Relaxed surfaces of ZnNb3Se6 (P6322)

Miller indices refer to the conventional cell with roughly a = 6.1 Å, c = 13.0 Å. A slab's termination, or an adsorbate's site, needn't be the most stable one. Unless it was free, the lattice is the bulk crystal's, which may come from another functional.

A (0001) slab (12 Nb, 24 Se and 4 Zn atoms), relaxed in r2SCAN:
40
Lattice="6.0869 0 0 0 10.5428 0 0 0 27.6949" pbc="T T F"
Zn 0.047 7.028 7.873
Se 3.979 7.032 8.907
Se 4.052 0.015 8.959
Se 0.995 1.765 8.988
Se 4.068 3.491 8.958
Se 1.06 5.167 8.95
Se 1.067 8.886 8.95
Nb 6.035 0.024 10.618
Nb 3.047 1.76 10.614
Nb 6.039 3.489 10.636
Nb 3.099 5.256 10.603
Nb 6.086 7.028 10.644
Nb 3.098 8.799 10.618
Se 1.057 5.301 12.241
Se 0.99 8.797 12.239
Se 4.065 0.042 12.294
Se 1.03 1.716 12.278
Se 3.997 3.512 12.296
Se 4.091 6.989 12.268
Zn 0.03 3.515 13.833
Zn 3.013 8.786 13.862
Se 5.039 1.717 15.427
Se 5.065 5.313 15.401
Se 2.014 6.988 15.417
Se 5.133 8.783 15.399
Se 1.987 0.03 15.454
Se 2.053 3.526 15.456
Nb 3.044 1.756 17.051
Nb 6.032 3.528 17.077
Nb 3.095 5.296 17.077
Nb 6.083 7.032 17.081
Nb 3.092 8.76 17.059
Nb 6.032 10.528 17.092
Se 1.977 3.615 18.745
Se 5.078 5.286 18.736
Se 2.048 7.036 18.707
Se 5.063 8.762 18.736
Se 1.983 10.439 18.745
Se 5.151 1.76 18.788
Zn 2.996 1.757 19.822

A (0001) slab (6 Nb, 12 Se and 2 Zn atoms), relaxed in r2SCAN with the first 10 atoms held:
20
Lattice="6.0869 0 0 -3.0434 5.2714 0 0 0 26.1163" pbc="T T F"
Nb 0 0 10.619
Nb 3.043 1.757 10.602
Nb 0 3.514 10.636
Se 4.078 0.045 12.269
Se 1.044 1.718 12.269
Se 4.009 3.509 12.269
Zn 0 3.514 13.847
Se 2.009 0.045 15.426
Se 5.043 1.718 15.426
Se 2.078 3.509 15.426
Zn 3.043 1.757 7.829
Se 0.913 1.762 8.933
Se -1.974 3.599 8.933
Se 1.061 5.181 8.933
Nb 0 0 17.09
Nb 3.043 1.757 17.095
Nb 0 3.514 17.073
Se -1.008 1.765 18.722
Se 2.019 3.516 18.722
Se -1.011 5.262 18.722
